Relaxed surfaces of CdMg3Se4 (Pmn21)

Miller indices refer to the conventional cell with roughly a = 8.5 Å, b = 7.3 Å, c = 6.9 Å. A slab's termination, or an adsorbate's site, needn't be the most stable one. Unless it was free, the lattice is the bulk crystal's, which may come from another functional.

A (010) slab (4 Cd, 12 Mg and 16 Se atoms), relaxed in r2SCAN+rVV10:
32
Lattice="6.8643 0 0 0 8.4648 0 0 0 26.6113" pbc="T T F"
Se 4.105 0 6.996
Se 4.198 4.232 7.049
Cd 6.473 0 7.829
Mg 6.537 4.232 7.753
Mg 3.518 2.119 8.278
Mg 3.518 6.346 8.278
Se 0.913 2.16 8.499
Se 0.913 6.305 8.499
Se 4.38 2.071 10.756
Se 4.38 6.394 10.756
Mg 0.082 2.124 10.947
Mg 0.082 6.34 10.947
Mg 3.534 0 12.003
Cd 3.537 4.232 12.023
Se 0.959 0 12.069
Se 0.875 4.232 12.158
Se 4.307 0 14.453
Se 4.391 4.232 14.542
Cd 0.105 0 14.588
Mg 0.102 4.232 14.608
Mg 3.514 2.108 15.664
Mg 3.514 6.357 15.664
Se 0.948 2.162 15.856
Se 0.948 6.303 15.856
Se 4.345 2.072 18.112
Se 4.345 6.392 18.112
Mg 0.086 2.113 18.333
Mg 0.086 6.351 18.333
Cd 3.041 4.232 18.782
Mg 3.105 0 18.858
Se 0.766 0 19.562
Se 0.673 4.232 19.616

A (010) slab (4 Cd, 12 Mg and 16 Se atoms), relaxed in r2SCAN+rVV10:
32
Lattice="6.8643 0 0 0 8.4648 0 0 0 26.6425" pbc="T T F"
Se 4.215 2.065 6.987
Se 4.215 6.399 6.987
Mg 6.54 2.113 7.761
Mg 6.54 6.352 7.761
Mg 3.517 0 8.289
Cd 3.564 4.232 8.289
Se 0.901 0 8.416
Se 0.837 4.232 8.499
Se 4.262 0 10.799
Se 4.361 4.232 10.879
Cd 0.048 0 10.962
Mg 0.063 4.232 10.962
Mg 3.522 2.117 12.047
Mg 3.522 6.348 12.047
Se 0.949 2.163 12.172
Se 0.949 6.302 12.172
Se 4.381 2.07 14.471
Se 4.381 6.395 14.471
Mg 0.089 2.116 14.596
Mg 0.089 6.349 14.596
Mg 3.496 0 15.681
Cd 3.48 4.232 15.68
Se 0.929 0 15.764
Se 0.83 4.232 15.843
Se 4.269 0 18.144
Se 4.333 4.232 18.227
Cd 0.132 0 18.354
Mg 0.085 4.232 18.353
Mg 3.108 2.12 18.882
Mg 3.108 6.345 18.882
Se 0.783 2.167 19.655
Se 0.783 6.298 19.655

A (100) slab (4 Cd, 12 Mg and 16 Se atoms), relaxed in r2SCAN+rVV10 with the first 16 atoms held:
32
Lattice="6.8643 0 0 0 7.327 0 0 0 29.2403" pbc="T T F"
Se 4.208 1.211 11.422
Cd 6.862 1.218 11.422
Se 0.869 6.045 11.422
Mg 3.437 6.096 11.422
Mg 3.44 2.445 13.538
Mg 0.008 4.882 13.54
Se 4.303 4.859 13.492
Se 0.871 2.468 13.586
Mg 0.005 1.231 15.655
Se 4.301 1.282 15.655
Se 0.776 6.116 15.655
Cd 3.43 6.109 15.655
Se 0.871 2.468 17.724
Mg 3.44 2.445 17.772
Mg 0.008 4.882 17.77
Se 4.303 4.859 17.818
Se 4.228 1.425 7.055
Se 0.703 5.985 7.067
Mg 6.586 0.877 7.622
Cd 3.127 6.527 7.669
Se 0.878 2.448 9.247
Mg 3.472 2.453 9.253
Mg 0.03 4.885 9.253
Se 4.309 4.884 9.351
Se 4.222 1.224 19.885
Se 0.879 6.028 19.889
Cd 0.047 1.238 19.96
Mg 3.476 6.084 19.957
Mg 3.165 2.795 21.58
Mg 6.606 4.506 21.578
Se 4.228 4.979 22.113
Se 0.798 2.338 22.214

A (110) slab (4 Cd, 12 Mg and 16 Se atoms), relaxed in r2SCAN+rVV10:
32
Lattice="6.8643 0 0 0 11.1954 0 0 0 24.5324" pbc="T T F"
Se 0.744 2.496 7.038
Se 4.282 10.981 7.566
Cd 3.14 2.064 7.783
Mg 6.636 0.437 8.033
Se 0.848 6.479 8.4
Mg 0.126 4.107 8.912
Mg 3.199 6.211 9.047
Se 4.38 3.983 9.117
Se 0.93 10.347 9.894
Mg 3.52 10.361 9.906
Mg 0.103 7.924 10.326
Se 4.379 7.985 10.389
Se 0.955 3.265 11.254
Mg 3.536 3.174 11.429
Cd 0.081 0.804 11.775
Se 4.279 0.75 11.814
Se 0.847 7.245 12.718
Cd 3.513 7.191 12.757
Mg 0.104 4.821 13.104
Se 4.387 4.73 13.278
Se 0.947 0.01 14.144
Mg 3.535 0.071 14.206
Mg 0.088 8.83 14.626
Se 4.362 8.844 14.639
Se 0.948 4.012 15.415
Mg 6.631 1.784 15.485
Mg 3.558 3.888 15.62
Se 4.28 1.516 16.133
Mg 3.204 7.558 16.5
Cd 6.572 5.932 16.749
Se 0.85 8.21 16.966
Se 4.177 5.5 17.495

A (120) slab (8 Cd, 24 Mg and 32 Se atoms), relaxed in r2SCAN+rVV10:
64
Lattice="6.8643 0 0 0 18.4471 0 0 0 27.25" pbc="T T F"
Se 4.252 1.346 7.073
Se 0.839 3.993 7.383
Mg 6.609 1.782 7.683
Se 4.278 8.594 7.837
Mg 3.206 3.437 7.896
Se 0.753 11.311 8.183
Mg 6.629 9.048 8.513
Se 4.17 15.895 8.643
Cd 3.177 10.718 8.759
Mg 3.548 18.328 9.029
Se 0.937 0.081 9.165
Cd 6.549 16.251 9.41
Mg 0.084 4.878 9.63
Se 4.356 4.853 9.666
Se 0.92 7.293 9.946
Mg 3.509 7.275 9.861
Mg 0.058 12.16 10.464
Se 4.342 12.166 10.62
Mg 3.499 14.611 10.711
Se 0.927 14.541 10.924
Se 4.371 0.882 11.321
Mg 0.083 1.009 11.424
Se 0.844 3.443 11.669
Cd 3.509 3.365 11.696
Se 4.27 8.264 12.137
Cd 0.068 8.25 12.281
Se 0.932 10.753 12.459
Mg 3.508 10.694 12.552
Se 4.374 15.554 12.967
Mg 0.076 15.508 13.148
Se 0.947 17.929 13.289
Mg 3.526 17.946 13.314
Mg 0.093 4.385 13.936
Se 4.379 4.402 13.961
Mg 3.508 6.823 14.102
Se 0.942 6.778 14.283
Mg 0.076 11.638 14.698
Se 4.364 11.578 14.791
Cd 3.5 14.081 14.969
Se 0.838 14.067 15.113
Se 4.276 0.441 15.581
Cd 0.077 0.519 15.554
Mg 3.515 2.875 15.826
Se 0.939 3.003 15.929
Se 4.36 7.79 16.326
Mg 0.066 7.72 16.539
Se 0.91 10.165 16.63
Mg 3.49 10.171 16.786
Se 4.352 15.038 17.304
Mg 0.076 15.056 17.389
Se 0.924 17.479 17.584
Mg 3.516 17.453 17.62
Cd 3.116 6.081 17.84
Se 4.369 3.803 18.085
Mg 0.116 4.003 18.221
Cd 6.609 11.613 18.491
Se 0.738 6.436 18.607
Mg 3.197 13.283 18.737
Se 4.185 11.02 19.067
Mg 6.638 0.447 19.354
Se 0.845 13.737 19.413
Mg 3.177 2.102 19.567
Se 4.271 18.339 19.867
Se 0.82 2.538 20.177

A (100) slab (8 Cd, 24 Mg and 32 Se atoms), relaxed in r2SCAN+rVV10:
64
Lattice="6.8643 0 0 0 14.6541 0 0 0 31.4034" pbc="T T F"
Se 0.8 9.676 7.05
Se 4.226 12.308 7.141
Mg 3.141 10.156 7.724
Mg 6.575 11.801 7.732
Se 4.147 1.353 9.17
Se 0.817 5.883 9.167
Cd 0.127 8.395 9.239
Mg 3.524 13.548 9.243
Se 4.268 8.564 9.377
Se 0.916 13.34 9.38
Mg 3.159 6.333 9.786
Cd 6.538 0.93 9.866
Mg 3.476 2.392 11.372
Se 4.332 4.84 11.439
Mg 0.049 4.921 11.37
Se 4.365 12.23 11.357
Se 0.931 9.743 11.464
Mg 3.51 9.813 11.515
Mg 0.08 12.156 11.524
Se 0.904 2.477 11.554
Se 0.827 6.091 13.55
Cd 3.504 13.45 13.54
Mg 0.062 1.249 13.643
Se 4.356 1.303 13.553
Cd 3.484 6.088 13.626
Mg 0.077 8.54 13.556
Se 4.366 8.595 13.601
Se 0.841 13.454 13.6
Se 0.938 9.797 15.622
Mg 3.508 2.441 15.689
Se 0.939 2.472 15.702
Mg 0.075 4.888 15.686
Mg 3.507 9.767 15.717
Mg 0.076 12.213 15.715
Se 4.371 12.182 15.701
Se 4.37 4.857 15.781
Se 4.274 1.2 17.804
Se 0.934 6.059 17.802
Mg 3.509 6.114 17.848
Cd 0.052 8.566 17.778
Mg 3.494 13.405 17.76
Cd 0.072 1.204 17.863
Se 4.259 8.563 17.853
Se 0.924 13.351 17.85
Se 4.336 12.177 19.849
Mg 3.512 2.498 19.88
Mg 0.077 4.842 19.889
Se 4.363 4.911 19.939
Se 0.933 2.424 20.046
Mg 3.481 9.733 20.034
Se 0.899 9.814 19.964
Mg 0.044 12.262 20.031
Cd 3.106 13.724 21.537
Mg 6.591 8.321 21.618
Se 4.348 1.314 22.023
Se 0.836 6.09 22.027
Mg 0.092 1.106 22.16
Cd 3.56 6.259 22.164
Se 4.249 8.771 22.236
Se 0.715 13.301 22.233
Mg 3.143 2.853 23.672
Mg 6.573 4.498 23.68
Se 0.794 2.346 24.262
Se 4.232 4.978 24.353
